Relaxed structures: Sr4Te2BrCl3

In Sr4Te2BrCl3, every Te atom was replaced by S or Se. Each began in the structure of Sr4Te2BrCl3, and the atoms and the lattice relaxed within its symmetry.

Sr4Te2BrCl3 (Cm), relaxed in r2SCAN (our DFT code):
{"group": "Cm", "cell": {"a": 18.395, "b": 4.825, "c": 8.365, "beta": 117.03}, "sites": [["Br", "2a", 0.1882, 0, 0.8552], ["Cl", "2a", 0.1863, 0.5, 0.3518], ["Cl", "2a", 0.3148, 0, 0.6449], ["Cl", "2a", 0.3162, 0.5, 0.1526], ["Sr", "2a", 0.115, 0.5, 0.9554], ["Sr", "2a", 0.1183, 0, 0.4446], ["Sr", "2a", 0.3802, 0.5, 0.545], ["Sr", "2a", 0.3822, 0, 0.0514], ["Te", "2a", 0.0007, 0.5, 0.5004], ["Te", "2a", 0.4982, 0.5, 0.9986]]}

Sr4Te2BrCl3 (Cm), relaxed in PBEsol (our DFT code):
{"group": "Cm", "cell": {"a": 18.093, "b": 4.767, "c": 8.266, "beta": 117.17}, "sites": [["Br", "2a", 0.1879, 0, 0.8545], ["Cl", "2a", 0.1864, 0.5, 0.3523], ["Cl", "2a", 0.3149, 0, 0.6456], ["Cl", "2a", 0.3157, 0.5, 0.1517], ["Sr", "2a", 0.1154, 0.5, 0.9561], ["Sr", "2a", 0.1184, 0, 0.4444], ["Sr", "2a", 0.38, 0.5, 0.5448], ["Sr", "2a", 0.3822, 0, 0.0515], ["Te", "2a", 0.0008, 0.5, 0.5007], ["Te", "2a", 0.4982, 0.5, 0.9984]]}

Sr4Te2BrCl3 (Cm), relaxed in optB88-vdW (CP2K):
{"group": "Cm", "cell": {"a": 18.427, "b": 4.806, "c": 8.333, "beta": 116.86}, "sites": [["Br", "2a", 0.189, 0, 0.8559], ["Cl", "2a", 0.1868, 0.5, 0.3524], ["Cl", "2a", 0.3145, 0, 0.6449], ["Cl", "2a", 0.3156, 0.5, 0.1519], ["Sr", "2a", 0.114, 0.5, 0.9543], ["Sr", "2a", 0.1171, 0, 0.4433], ["Sr", "2a", 0.3809, 0.5, 0.5458], ["Sr", "2a", 0.3833, 0, 0.0526], ["Te", "2a", 0.0006, 0.5, 0.5004], ["Te", "2a", 0.4981, 0.5, 0.9984]]}

Sr4S2BrCl3 (Cm), relaxed in PBEsol (our DFT code):
{"group": "Cm", "cell": {"a": 19.958, "b": 4.333, "c": 7.506, "beta": 112.06}, "sites": [["Br", "2a", 0.1784, 0, 0.846], ["Cl", "2a", 0.1659, 0.5, 0.3314], ["Cl", "2a", 0.3325, 0, 0.664], ["Cl", "2a", 0.3327, 0.5, 0.1682], ["S", "2a", 0.4983, 0.5, 0.9985], ["S", "2a", 0.4995, 0, 0.4993], ["Sr", "2a", 0.089, 0.5, 0.9249], ["Sr", "2a", 0.0905, 0, 0.421], ["Sr", "2a", 0.4057, 0, 0.0728], ["Sr", "2a", 0.4074, 0.5, 0.5738]]}

Sr4S2BrCl3 (Cm), relaxed in optB88-vdW (CP2K):
{"group": "Cm", "cell": {"a": 19.062, "b": 4.44, "c": 7.694, "beta": 113.74}, "sites": [["Br", "2a", 0.1861, 0, 0.8546], ["Cl", "2a", 0.1764, 0.5, 0.3404], ["Cl", "2a", 0.3237, 0, 0.6522], ["Cl", "2a", 0.3251, 0.5, 0.1639], ["S", "2a", 0.0002, 0.5, 0.4993], ["S", "2a", 0.4978, 0.5, 0.9988], ["Sr", "2a", 0.0938, 0.5, 0.9313], ["Sr", "2a", 0.0972, 0, 0.426], ["Sr", "2a", 0.3981, 0, 0.0654], ["Sr", "2a", 0.4016, 0.5, 0.568]]}

Sr4Se2BrCl3 (Cm), relaxed in PBEsol (our DFT code):
{"group": "Cm", "cell": {"a": 19.042, "b": 4.48, "c": 7.764, "beta": 114.02}, "sites": [["Br", "2a", 0.1863, 0, 0.8546], ["Cl", "2a", 0.1751, 0.5, 0.3398], ["Cl", "2a", 0.3247, 0, 0.653], ["Cl", "2a", 0.326, 0.5, 0.1646], ["Se", "2a", 0.0003, 0.5, 0.4993], ["Se", "2a", 0.4976, 0.5, 0.9988], ["Sr", "2a", 0.0975, 0.5, 0.9353], ["Sr", "2a", 0.1006, 0, 0.4292], ["Sr", "2a", 0.3937, 0, 0.0608], ["Sr", "2a", 0.3982, 0.5, 0.5646]]}

Sr4Se2BrCl3 (Cm), relaxed in optB88-vdW (CP2K):
{"group": "Cm", "cell": {"a": 18.514, "b": 4.608, "c": 7.985, "beta": 115.53}, "sites": [["Br", "2a", 0.1886, 0, 0.8576], ["Cl", "2a", 0.1824, 0.5, 0.3462], ["Cl", "2a", 0.3189, 0, 0.6482], ["Cl", "2a", 0.3216, 0.5, 0.1591], ["Se", "2a", 0.0007, 0.5, 0.4998], ["Se", "2a", 0.4978, 0.5, 0.9988], ["Sr", "2a", 0.1014, 0.5, 0.9404], ["Sr", "2a", 0.1065, 0, 0.4338], ["Sr", "2a", 0.3904, 0, 0.0585], ["Sr", "2a", 0.3918, 0.5, 0.5576]]}

Sr4Se2BrCl3 (Cm), held on the lattice of Sr4Te2BrCl3, relaxed in r2SCAN (our DFT code):
{"group": "Cm", "cell": {"a": 18.395, "b": 4.825, "c": 8.365, "beta": 117.03}, "sites": [["Br", "2a", 0.1856, 0, 0.8542], ["Cl", "2a", 0.1789, 0.5, 0.3431], ["Cl", "2a", 0.3227, 0, 0.652], ["Cl", "2a", 0.3258, 0.5, 0.1629], ["Se", "2a", 0.0008, 0.5, 0.5004], ["Se", "2a", 0.4983, 0.5, 0.9989], ["Sr", "2a", 0.1018, 0.5, 0.9416], ["Sr", "2a", 0.1066, 0, 0.4335], ["Sr", "2a", 0.3893, 0, 0.0581], ["Sr", "2a", 0.3903, 0.5, 0.5553]]}

Sr4Se2BrCl3 (Cm), held on the lattice of Sr4Te2BrCl3, relaxed in PBEsol (our DFT code):
{"group": "Cm", "cell": {"a": 18.093, "b": 4.767, "c": 8.267, "beta": 117.17}, "sites": [["Br", "2a", 0.1856, 0, 0.8539], ["Cl", "2a", 0.1794, 0.5, 0.3439], ["Cl", "2a", 0.3224, 0, 0.6523], ["Cl", "2a", 0.3251, 0.5, 0.1617], ["Se", "2a", 0.0007, 0.5, 0.5003], ["Se", "2a", 0.4983, 0.5, 0.999], ["Sr", "2a", 0.1022, 0.5, 0.9421], ["Sr", "2a", 0.1069, 0, 0.4336], ["Sr", "2a", 0.3893, 0, 0.0583], ["Sr", "2a", 0.39, 0.5, 0.5549]]}

Sr4Se2BrCl3 (Cm), held on the lattice of Sr4Te2BrCl3, relaxed in optB88-vdW (CP2K):
{"group": "Cm", "cell": {"a": 18.427, "b": 4.807, "c": 8.333, "beta": 116.86}, "sites": [["Br", "2a", 0.1864, 0, 0.8548], ["Cl", "2a", 0.1811, 0.5, 0.3454], ["Cl", "2a", 0.3207, 0, 0.6506], ["Cl", "2a", 0.3231, 0.5, 0.1598], ["Se", "2a", 0.0006, 0.5, 0.4999], ["Se", "2a", 0.4984, 0.5, 0.9992], ["Sr", "2a", 0.1031, 0.5, 0.9428], ["Sr", "2a", 0.1079, 0, 0.4346], ["Sr", "2a", 0.3893, 0.5, 0.5542], ["Sr", "2a", 0.3895, 0, 0.0586]]}
